Relaxed crystal structures

BaHgS2 (R-3m), relaxed in r2SCAN+rVV10:
{"group": "R-3m", "cell": {"a": 4.831, "c": 22.66}, "sites": [["Hg", "3a", 0, 0, 0], ["Ba", "3b", 0, 0, 0.5], ["S", "6c", 0, 0, 0.1015]]}

HgS (Cmcm), relaxed in r2SCAN+rVV10:
{"group": "Cmcm", "cell": {"a": 4.307, "b": 6.924, "c": 6.935}, "sites": [["Hg", "4a", 0, 0, 0], ["S", "4c", 0, 0.2313, 0.25]]}

Hg2S (Pnma), relaxed in r2SCAN+rVV10:
{"group": "Pnma", "cell": {"a": 12.186, "b": 6.339, "c": 3.959}, "sites": [["Hg", "4c", 0.2144, 0.25, 0.3983], ["Hg", "4c", 0.4023, 0.25, 0.0849], ["S", "4c", 0.0604, 0.25, 0.786]]}

Hg2NiPdS4 (C2/c), relaxed in r2SCAN+rVV10:
{"group": "C2/c", "cell": {"a": 12.367, "b": 6.801, "c": 7.982, "beta": 106.57}, "sites": [["Ni", "4e", 0, 0.1244, 0.25], ["Pd", "4e", 0, 0.6247, 0.25], ["Hg", "8f", 0.2503, 0.3746, 0.2498], ["S", "8f", 0.1071, 0.3617, 0.3973], ["S", "8f", 0.1077, 0.8876, 0.3999]]}

HgPdS2 (C2/m), relaxed in r2SCAN:
{"group": "C2/m", "cell": {"a": 8.264, "b": 3.498, "c": 6.322, "beta": 106.44}, "sites": [["Pd", "2a", 0, 0, 0], ["Hg", "2d", 0, 0.5, 0.5], ["S", "4i", 0.6443, 0, 0.2231]]}
